Relaxed surfaces of CuVMo3S8 (Pnma)

Miller indices refer to the conventional cell with roughly a = 13.0 Å, b = 6.4 Å, c = 11.1 Å. A slab's termination, or an adsorbate's site, needn't be the most stable one. Unless it was free, the lattice is the bulk crystal's, which may come from another functional.

A (120) slab (16 Cu, 48 Mo, 128 S and 16 V atoms), relaxed in r2SCAN:
208
Lattice="11.0911 0 0 0 26.7657 0 0 0 27.0469" pbc="T T F"
S 9.649 3.211 6.571
S 3.547 22.902 6.662
S 4.318 9.299 6.779
S 3.708 4.05 6.987
S 9.899 9.791 7.005
S 3.891 16.456 7.115
S 10.304 23.244 7.108
S 9.229 17.118 7.417
Mo 1.411 22.723 7.486
Mo 7.745 2.9 7.743
V 2.014 2.912 7.83
Mo 6.257 9.576 7.86
S 0.873 1.055 8.304
Cu 2.451 5.49 8.272
S 6.374 1.166 8.365
S 2.016 7.659 8.434
Cu 7.964 18.666 8.36
S 7.592 20.862 8.383
S 7.343 7.653 8.467
S 0.888 14.502 8.515
S 6.621 14.542 8.483
S 1.867 20.749 8.552
Mo 9.88 2.511 8.862
Mo 4.387 2.709 8.932
Mo 9.037 9.286 8.87
Mo 4.865 15.892 8.9
V 9.227 22.426 8.919
S 7.38 23.776 8.905
V 3.841 9.147 9
Mo 3.625 22.34 8.969
Mo 10.221 16.082 9.083
S 6.455 4.208 9.153
S 1.994 10.591 9.154
S 0.863 4.134 9.274
S 1.928 24.008 9.309
S 7.332 10.896 9.383
S 0.939 17.37 9.462
S 6.384 17.542 9.506
Cu 1.733 12.73 9.628
Cu 8.869 25.157 9.745
S 3.68 0.67 9.869
S 10.138 7.4 9.948
S 9.122 0.579 9.955
S 4.617 7.258 10.047
S 3.716 14.03 9.998
S 9.27 14.075 10.032
S 4.713 20.502 9.965
S 10.203 20.612 9.99
Mo 6.539 21.985 10.328
Mo 1.848 2.127 10.423
V 7.366 2.137 10.431
Mo 0.998 8.756 10.384
Mo 1.013 22.059 10.369
Mo 6.45 8.759 10.48
V 1.793 15.407 10.501
Mo 7.42 15.517 10.556
S 10.223 10.315 10.692
S 10.226 23.577 10.712
S 9.262 3.618 10.807
S 4.621 10.266 10.847
S 3.643 16.847 10.802
S 4.695 23.46 10.755
S 3.654 3.689 10.873
S 9.232 17.024 11.003
Cu 7.362 4.829 11.113
Cu 3.748 18.957 11.315
S 0.921 0.179 11.464
S 6.488 0.248 11.468
S 1.843 6.847 11.526
S 7.459 6.927 11.644
S 0.923 13.532 11.643
S 7.49 20.169 11.581
S 6.52 13.612 11.688
S 1.886 20.207 11.65
Mo 4.62 1.705 11.87
Mo 10.162 1.655 11.933
Mo 9.316 21.688 11.948
Mo 3.684 8.337 11.996
V 9.254 8.399 11.954
Mo 10.188 15.061 12.037
V 3.815 21.627 11.974
Mo 4.63 15.028 12.071
S 7.436 23.161 12.235
S 1.855 9.847 12.33
S 1.999 23.11 12.314
S 0.937 3.093 12.407
S 6.456 3.17 12.365
S 7.378 9.817 12.426
S 0.982 16.499 12.414
S 6.438 16.551 12.479
Cu 9.279 11.087 12.599
Cu 1.899 25.265 12.697
S 10.128 6.51 13.036
S 3.751 26.538 13.012
S 4.641 6.423 13.144
S 9.236 26.507 13.052
S 3.72 13.107 13.166
S 9.193 13.197 13.18
S 4.712 19.768 13.202
S 10.22 19.853 13.221
V 1.837 1.195 13.447
Mo 0.927 7.936 13.438
Mo 7.422 1.259 13.459
Mo 6.539 21.302 13.468
Mo 6.472 7.92 13.609
Mo 1.876 14.596 13.588
V 7.383 14.66 13.6
Mo 0.993 21.319 13.579
S 4.674 22.768 13.826
S 10.258 22.853 13.844
S 3.648 2.659 13.867
S 9.266 2.748 13.881
S 10.187 9.433 13.903
S 4.582 9.346 14.011
S 3.691 16.114 13.995
S 9.297 16.083 14.035
Cu 7.445 17.356 14.35
Cu 3.733 4.769 14.448
S 1.832 6.039 14.621
S 6.483 12.763 14.639
S 0.893 26.071 14.568
S 6.527 26.123 14.633
S 7.4 6.008 14.717
S 0.91 12.685 14.682
S 7.544 19.512 14.733
S 1.89 19.46 14.812
Mo 4.643 0.794 15.01
Mo 10.175 0.828 14.976
V 3.709 7.457 15.093
Mo 9.23 7.519 15.051
Mo 4.616 14.201 15.114
Mo 3.771 20.933 15.099
V 9.361 20.994 15.073
Mo 10.166 14.151 15.177
S 0.974 2.244 15.359
S 6.469 2.324 15.404
S 1.913 8.928 15.403
S 7.432 22.414 15.396
S 7.388 9.009 15.521
S 1.944 22.452 15.466
S 0.943 15.607 15.579
S 6.467 15.677 15.583
Cu 9.294 23.664 15.732
Cu 1.816 11.027 15.934
S 3.686 25.597 16.044
S 10.167 5.59 16.2
S 3.717 12.237 16.24
S 9.2 12.166 16.174
S 9.189 25.774 16.245
S 4.681 19.044 16.335
S 10.241 19.161 16.292
S 4.677 5.54 16.355
Mo 1.875 0.338 16.491
V 7.338 0.449 16.546
Mo 0.904 7.097 16.567
V 1.82 13.718 16.616
Mo 7.393 13.729 16.623
Mo 6.543 7.099 16.663
Mo 0.993 20.636 16.719
Mo 6.559 20.562 16.678
S 3.725 1.78 17.015
S 9.262 1.826 17.049
S 10.162 8.598 17
S 4.592 8.456 17.099
S 3.576 15.276 17.092
S 4.658 22.009 17.057
S 10.258 22.119 17.082
S 9.226 15.185 17.178
Cu 3.323 17.464 17.302
Cu 7.279 3.125 17.419
S 0.839 25.079 17.541
S 6.485 25.251 17.585
S 1.786 4.96 17.664
S 7.473 18.613 17.738
S 6.408 11.721 17.773
S 7.539 5.265 17.893
S 0.91 11.647 17.893
V 9.387 6.708 18.047
Mo 4.676 26.539 17.964
Mo 9.932 13.147 18.115
S 1.835 18.845 18.142
V 3.682 20.195 18.128
Mo 9.171 20.281 18.078
Mo 10.411 26.729 18.147
Mo 3.491 6.57 18.177
Mo 4.334 13.345 18.185
S 6.433 1.353 18.532
S 7.413 21.872 18.495
S 1.076 1.314 18.564
S 1.797 8.202 18.58
S 7.562 8.196 18.613
S 0.829 14.689 18.682
S 6.419 14.801 18.743
S 2.047 21.759 18.664
Cu 2.418 23.955 18.687
Cu 7.997 10.365 18.775
Mo 0.712 6.28 19.186
V 7.559 12.944 19.217
Mo 2.2 12.955 19.304
Mo 6.957 19.899 19.561
S 3.683 25.503 19.63
S 4.758 19.377 19.939
S 9.436 26.165 19.932
S 4.354 6.065 20.042
S 9.254 11.805 20.06
S 9.864 6.557 20.268
S 9.093 19.719 20.385
S 4.103 12.645 20.476

A (120) slab (16 Cu, 48 Mo, 128 S and 16 V atoms), relaxed in r2SCAN:
208
Lattice="11.0911 0 0 0 26.7657 0 0 0 27.0469" pbc="T T F"
S 9.651 3.217 6.571
S 3.548 22.9 6.663
S 4.287 9.424 6.783
S 3.708 4.054 6.988
S 9.893 9.781 6.997
S 3.897 16.438 7.112
S 10.299 23.228 7.101
S 9.218 17.109 7.41
Mo 1.409 22.724 7.486
Mo 7.747 2.908 7.742
V 2.009 2.921 7.83
Mo 6.25 9.57 7.855
S 0.872 1.061 8.301
Cu 2.454 5.5 8.273
S 6.374 1.173 8.36
S 2.023 7.67 8.429
Cu 7.972 18.663 8.357
S 7.592 20.86 8.389
S 7.339 7.653 8.468
S 0.883 14.515 8.521
S 6.638 14.545 8.475
S 1.865 20.751 8.55
Mo 9.881 2.517 8.862
Mo 4.389 2.716 8.931
Mo 9.04 9.28 8.866
Mo 4.892 15.893 8.891
V 9.227 22.426 8.92
S 7.381 23.777 8.908
V 3.852 9.156 8.998
Mo 3.623 22.342 8.969
Mo 10.194 16.077 9.092
S 6.456 4.214 9.153
S 1.987 10.596 9.158
S 0.861 4.143 9.275
S 1.925 24.011 9.308
S 7.328 10.884 9.38
S 0.923 17.368 9.475
S 6.386 17.554 9.506
Cu 1.725 12.736 9.626
Cu 8.868 25.159 9.747
S 3.68 0.676 9.862
S 10.143 7.401 9.946
S 9.123 0.584 9.954
S 4.624 7.266 10.041
S 3.715 14.039 9.99
S 9.272 14.069 10.044
S 4.711 20.504 9.964
S 10.203 20.613 9.992
Mo 6.539 21.985 10.332
Mo 1.848 2.132 10.42
V 7.367 2.141 10.428
Mo 1.004 8.763 10.383
Mo 1.012 22.061 10.369
Mo 6.453 8.77 10.486
V 1.788 15.412 10.502
Mo 7.432 15.522 10.563
S 10.221 10.314 10.689
S 10.224 23.578 10.711
S 9.261 3.621 10.808
S 3.644 16.846 10.793
S 4.694 23.461 10.754
S 3.655 3.694 10.872
S 4.617 10.275 10.852
S 9.234 17.028 11.017
Cu 7.362 4.835 11.113
Cu 3.747 18.956 11.311
S 0.922 0.182 11.461
S 6.488 0.252 11.463
S 1.848 6.85 11.522
S 7.461 6.934 11.643
S 0.924 13.535 11.645
S 1.885 20.208 11.649
S 7.489 20.168 11.583
S 6.523 13.614 11.686
Mo 4.62 1.708 11.866
Mo 10.163 1.657 11.932
Mo 9.314 21.689 11.949
Mo 3.689 8.339 11.996
V 9.259 8.401 11.953
Mo 10.189 15.061 12.045
V 3.812 21.627 11.973
Mo 4.634 15.028 12.07
S 7.435 23.163 12.238
S 1.857 9.846 12.332
S 1.997 23.111 12.314
S 0.937 3.095 12.406
S 6.457 3.172 12.362
S 7.382 9.823 12.431
S 0.983 16.499 12.422
S 6.439 16.551 12.481
Cu 9.284 11.085 12.601
Cu 1.898 25.267 12.695
S 10.13 6.511 13.034
S 3.75 26.54 13.004
S 4.646 6.426 13.144
S 9.239 26.509 13.052
S 3.721 13.109 13.165
S 9.195 13.195 13.184
S 4.709 19.769 13.2
S 10.218 19.854 13.222
V 1.837 1.198 13.444
Mo 0.931 7.933 13.438
Mo 7.423 1.26 13.455
Mo 6.537 21.302 13.468
Mo 6.476 7.922 13.609
Mo 1.877 14.596 13.592
V 7.382 14.658 13.603
Mo 0.991 21.32 13.579
S 4.672 22.767 13.825
S 10.255 22.853 13.847
S 3.649 2.66 13.863
S 9.267 2.747 13.882
S 10.192 9.43 13.903
S 4.585 9.345 14.013
S 3.693 16.112 13.995
S 9.296 16.081 14.043
Cu 3.739 4.77 14.446
Cu 7.443 17.354 14.352
S 1.837 6.033 14.616
S 6.483 12.76 14.641
S 0.894 26.07 14.566
S 6.529 26.122 14.625
S 7.403 6.009 14.715
S 0.912 12.683 14.685
S 7.542 19.511 14.733
S 1.889 19.458 14.809
Mo 4.644 0.794 15.002
Mo 10.179 0.827 14.977
V 3.713 7.455 15.094
Mo 9.235 7.517 15.051
Mo 4.617 14.198 15.115
Mo 3.768 20.932 15.098
V 9.358 20.994 15.074
Mo 10.166 14.147 15.181
S 0.977 2.241 15.361
S 6.47 2.321 15.402
S 1.915 8.921 15.404
S 7.43 22.413 15.398
S 7.394 9.005 15.525
S 1.943 22.453 15.464
S 0.943 15.604 15.584
S 6.468 15.673 15.586
Cu 9.292 23.665 15.736
Cu 1.816 11.021 15.934
S 3.689 25.593 16.03
S 10.163 5.581 16.195
S 3.716 12.234 16.239
S 9.201 12.162 16.175
S 4.679 19.043 16.336
S 10.24 19.16 16.293
S 9.19 25.775 16.254
S 4.675 5.541 16.358
Mo 1.886 0.334 16.484
V 7.334 0.443 16.545
Mo 0.907 7.085 16.561
V 1.821 13.715 16.619
Mo 7.393 13.724 16.627
Mo 6.549 7.093 16.664
Mo 0.993 20.637 16.715
Mo 6.558 20.561 16.678
S 3.727 1.786 17.003
S 10.169 8.59 17.006
S 9.26 1.816 17.057
S 4.598 8.454 17.101
S 3.578 15.272 17.093
S 4.657 22.008 17.055
S 10.256 22.117 17.083
S 9.226 15.179 17.185
Cu 3.322 17.462 17.3
Cu 7.271 3.119 17.421
S 0.841 25.067 17.541
S 6.469 25.253 17.572
S 1.782 4.972 17.667
S 7.47 18.61 17.739
S 6.407 11.713 17.772
S 7.533 5.259 17.889
S 0.911 11.642 17.894
V 9.398 6.699 18.049
Mo 4.648 26.544 17.955
Mo 9.935 13.14 18.116
S 1.835 18.844 18.138
V 3.681 20.195 18.127
Mo 9.169 20.279 18.078
Mo 3.494 6.575 18.181
Mo 4.336 13.339 18.185
Mo 10.437 26.728 18.156
S 6.429 1.341 18.525
S 7.411 21.87 18.497
S 1.092 1.311 18.572
S 1.793 8.202 18.579
S 7.569 8.185 18.618
S 0.829 14.683 18.687
S 6.418 14.794 18.746
S 2.046 21.761 18.658
Cu 2.426 23.958 18.69
Cu 8 10.355 18.774
Mo 0.705 6.286 19.192
V 7.554 12.934 19.217
Mo 2.202 12.948 19.305
Mo 6.955 19.897 19.561
S 3.672 25.512 19.637
S 4.753 19.393 19.946
S 9.442 26.183 19.935
S 4.347 6.075 20.05
S 9.253 11.801 20.059
S 9.832 6.431 20.264
S 9.093 19.721 20.384
S 4.105 12.638 20.476

A (212) slab (12 Cu, 36 Mo, 96 S and 12 V atoms), relaxed in r2SCAN:
156
Lattice="16.9487 0 0 -7.2579 15.4652 0 0 0 24.9447" pbc="T T F"
S 0.255 5.221 6.763
S 3.474 12.983 6.75
S -5.997 13.701 6.97
S 8.706 6.239 7.123
S 6.606 3.222 7.511
S -2.765 12.561 7.549
S 14.941 3.009 7.614
S 3.817 5.564 7.564
S 1.005 10.423 7.833
Cu 1.295 0.176 7.883
Mo 1.861 4.478 7.908
S 9.856 10.518 7.853
Mo 9.049 12.657 7.901
Mo 10.102 4.869 8.072
S 12.189 5.89 8.14
V -0.624 12.077 8.063
S 9.697 2.58 8.222
S 6.796 13.082 8.276
S 1.212 2.28 8.418
Mo 2.95 11.834 8.439
Cu 7.447 7.295 8.596
Mo -5.313 11.965 8.599
S -4.139 9.853 8.726
S 4.231 9.857 8.653
Mo 4.918 3.959 8.787
V 13.441 4.122 8.949
S 12.695 1.912 9.198
S 4.147 1.748 9.284
S -1.866 5.487 9.449
Cu 12.185 7.753 9.372
V 5.946 11.28 9.413
Mo -0.654 3.387 9.543
S 7.271 9.33 9.495
Mo -2.205 11.162 9.521
S 1.015 12.945 9.463
Mo 7.886 3.504 9.569
S 6.546 5.54 9.606
S -1.158 9.086 9.692
S 9.949 13.016 9.952
S 15.691 1.145 10.103
S 7.216 1.206 10.054
S 1.157 4.923 10.052
Mo 9.197 10.736 10.189
S 9.613 5.01 10.287
Mo 0.575 10.628 10.276
Mo 10.842 2.897 10.37
S 4.151 12.438 10.404
V 2.405 2.802 10.451
S 10.329 8.633 10.47
Cu 6.146 13.667 10.479
Cu 1.148 14.814 10.541
S 1.823 8.614 10.567
S -4.112 12.283 10.613
S 10.281 0.593 10.859
S 1.804 0.582 10.979
Mo 3.637 10.109 11.047
S 4.233 4.225 11.058
S 12.658 4.31 11.107
V 12.15 10.054 11.1
Mo 5.374 2.132 11.327
Mo 13.878 2.239 11.268
S 4.855 8.059 11.292
S 7.279 11.763 11.315
S -3.597 8.023 11.366
S -1.146 11.745 11.514
S 6.063 15.438 11.814
S 7.263 3.523 11.886
S -1.23 3.672 11.864
Mo 6.675 9.501 11.893
S -2.462 15.338 11.882
Cu 2.355 5.072 11.967
Mo -1.766 9.451 12.016
V 8.447 1.545 12.113
Mo -0.048 1.608 12.138
S 7.891 7.439 12.175
S 10.385 11.082 12.244
S 1.847 11.171 12.227
S -0.51 7.436 12.27
S 10.181 3.029 12.675
S 0.565 14.758 12.718
S 8.976 14.848 12.701
S 1.78 3.025 12.77
V 1.224 8.919 12.832
Mo 9.718 8.857 12.807
Mo 11.436 1.014 12.929
Cu 7.315 5.392 12.978
Mo 2.996 0.964 13.052
S 10.901 6.792 13.081
S 2.408 6.941 13.059
S -3.65 10.492 13.131
S 4.874 10.592 13.063
S 3.558 14.185 13.431
S 13.267 2.441 13.579
Mo 4.296 8.333 13.618
S -4.866 14.167 13.63
S 4.816 2.405 13.652
Mo 12.742 8.226 13.677
V 14.469 0.411 13.844
S 13.961 6.154 13.838
Mo 6.034 0.355 13.897
S 5.437 6.239 13.887
S 7.866 9.883 13.965
S -0.611 9.871 14.085
S 6.525 13.646 14.332
S 7.847 1.85 14.377
Cu 1.265 11.115 14.403
S -0.658 1.832 14.475
V 7.265 7.662 14.494
Cu -3.733 12.263 14.466
S -1.738 13.491 14.541
Mo -1.171 7.567 14.575
S 0.057 5.454 14.657
Mo 1.838 15.301 14.669
S 10.928 9.319 14.842
Mo -6.784 15.193 14.755
S 8.513 5.541 14.892
S 2.454 9.259 14.891
S 9.412 12.914 14.992
S 10.828 1.379 15.252
S 3.124 4.924 15.339
S 2.399 1.135 15.45
Mo 1.784 6.961 15.376
Mo 10.324 7.077 15.402
Mo 4.618 14.768 15.424
S 11.536 4.977 15.496
S 1.397 12.984 15.482
V -3.534 14.65 15.532
Cu 14.434 2.711 15.573
S -3.025 8.552 15.747
S 5.523 8.717 15.661
V 13.178 6.343 15.995
S 13.809 0.612 16.219
Mo 4.753 6.505 16.158
S 5.44 0.608 16.291
Cu 2.224 3.17 16.349
Mo 7.726 13.965 16.346
S 8.459 8.185 16.526
Mo -0.538 14.096 16.506
S -0.026 7.884 16.723
S -4.384 12.848 16.669
S 14.43 4.575 16.804
Mo -0.432 5.595 16.873
V 3.037 13.853 16.882
Mo 7.809 5.986 17.037
Mo 10.312 13.272 17.044
S 8.666 0.042 17.112
Cu 8.376 10.288 17.062
S 9.505 15.412 17.092
S 11.678 7.455 17.331
S 5.854 4.901 17.38
S 3.065 7.242 17.433
S 5.178 13.368 17.395
S 0.964 4.225 17.822
S 8.41 12.229 17.975
S 9.416 5.243 18.182
S -1.061 12.947 18.194

A (112) slab (12 Cu, 36 Mo, 96 S and 12 V atoms), relaxed in r2SCAN:
156
Lattice="14.4878 0 0 -5.6685 15.9727 0 0 0 26.2814" pbc="T T F"
S 1.173 3.874 6.405
S -1.826 11.976 6.4
S 4.854 13.523 6.754
S 8.423 6.194 7.323
S -1.953 6.707 7.265
S -4.746 14.906 7.33
Mo 0.077 5.525 7.63
Mo -2.804 13.648 7.694
S 6.713 2.508 8.013
S 3.75 10.504 8.11
Mo 3.825 14.957 8.116
S -2.048 15.913 8.084
V 6.679 7.182 8.235
S 0.75 7.71 8.207
S 13.073 3.883 8.377
V -2.287 11.132 8.442
Mo 0.727 2.958 8.542
S 10.14 12.038 8.465
Cu 9.227 7.834 8.664
Cu 5.523 0.744 8.846
S 4.551 7.434 8.837
S 9.339 3.33 8.869
S 1.681 15.268 8.921
Mo 7.344 4.705 8.99
S 6.54 11.465 9.024
Mo 4.43 12.691 8.976
S 11.065 9.051 9.051
S 13.937 1.071 9.271
Mo -1.349 7.717 9.314
S -1.361 13.007 9.434
Mo -4.138 15.904 9.415
S 1.392 4.998 9.483
V 7.982 1.589 9.749
Cu 11.24 3.933 9.722
S 10.13 0.406 9.828
Mo 5.201 9.696 9.754
Cu 0.464 11.722 9.833
S 5.205 4.488 9.945
S 7.38 8.434 9.927
S -0.807 9.972 9.982
S 2.215 2.09 10.197
S 2.443 12.435 10.182
S 11.692 6.075 10.305
S 8.976 14.191 10.418
V -0.712 4.862 10.473
Mo -3.487 12.878 10.527
Mo 5.929 6.62 10.804
Mo 3.071 14.635 10.898
S 5.954 1.464 10.983
S 3.17 9.589 11.049
S 5.231 13.552 11.003
S 8.032 5.45 11.053
S -0.074 7.002 11.213
S 9.589 11.101 11.329
S -2.781 15.09 11.257
S 12.486 3.047 11.402
Mo -2.832 9.905 11.367
Mo 0.125 1.914 11.453
S 8.68 2.447 11.812
Mo 6.585 3.665 11.778
S 5.916 10.432 11.949
V 3.861 11.668 11.914
S 3.811 6.565 11.969
S 0.994 14.483 12.066
S 0.674 4.12 12.242
S 10.278 8.135 12.219
S 13.272 0.149 12.349
S -2.091 12 12.275
Mo -2.127 6.936 12.44
V -4.829 15.006 12.497
Cu 6.334 12.539 12.669
Mo 7.357 0.686 12.779
Mo 4.493 8.716 12.838
Cu 2.636 4.842 12.914
S 4.493 3.508 12.976
S 6.513 7.428 12.989
S 3.797 15.546 12.982
S 1.811 11.555 13.077
S -1.494 9.124 13.204
S 1.492 1.198 13.305
S 11.008 5.133 13.3
S 8.291 13.251 13.293
Mo -4.176 11.962 13.443
Cu -2.32 15.836 13.368
Mo -1.372 4.02 13.502
Cu 8.471 8.139 13.613
V 5.146 5.672 13.784
Mo 2.444 13.742 13.842
S 7.201 4.557 13.933
S 5.311 0.586 14.039
S 2.408 8.679 14.006
S 4.526 12.544 14.062
S -0.677 6.195 14.215
S 8.889 10.247 14.332
S -3.494 14.114 14.312
V 10.943 9.011 14.367
Mo 13.888 1.041 14.503
S 11.793 2.259 14.469
Mo 5.861 2.791 14.828
S 7.987 1.659 14.88
Mo 3.148 10.773 14.914
S 3.098 5.588 15.024
S 5.215 9.577 14.952
S 0.391 13.676 15.069
S -2.853 11.089 15.233
S 6.772 15.229 15.228
S 0.031 3.242 15.298
S 9.573 7.127 15.278
Mo 11.733 6.043 15.384
Mo 8.876 14.059 15.477
Mo 3.804 7.8 15.754
V 1.029 15.816 15.809
S 5.828 6.488 15.863
S 3.112 14.603 15.977
S 3.77 2.616 16.084
S -2.127 8.243 16.099
S 0.78 0.218 16.336
S 1.124 10.706 16.3
Cu -0.147 8.957 16.448
S 7.425 12.245 16.355
V 12.491 3.116 16.533
S 10.343 4.299 16.454
Mo 9.604 10.983 16.527
Cu 9.233 0.772 16.56
S 1.678 7.671 16.847
S -1.076 15.681 16.798
Mo 4.454 4.774 16.866
S 6.536 3.634 17.01
Mo 1.666 12.961 16.967
S 3.739 11.627 17.231
Mo 13.129 0 17.291
Mo 10.375 7.987 17.306
S 8.265 9.214 17.257
S 11.134 1.376 17.412
Cu 0.463 3.961 17.435
S -1.364 5.41 17.361
S -4.234 13.245 17.444
Cu 5.578 12.845 17.618
Mo 5.258 1.748 17.739
S 4.665 8.641 17.816
V 2.604 9.546 17.839
S 7.4 0.822 17.904
V 8.126 13.496 18.046
S -0.434 12.968 18.075
S 2.365 4.765 18.197
Mo 10.979 5.721 18.165
S -3.434 10.174 18.171
S -0.728 2.198 18.268
Mo 3.121 7.03 18.588
Mo 0.239 15.153 18.651
S 5.063 5.772 18.951
S 2.27 13.971 19.016
S 6.381 14.485 18.958
S 9.95 7.156 19.527
S 4.812 0.832 19.876
S 2.143 8.702 19.882
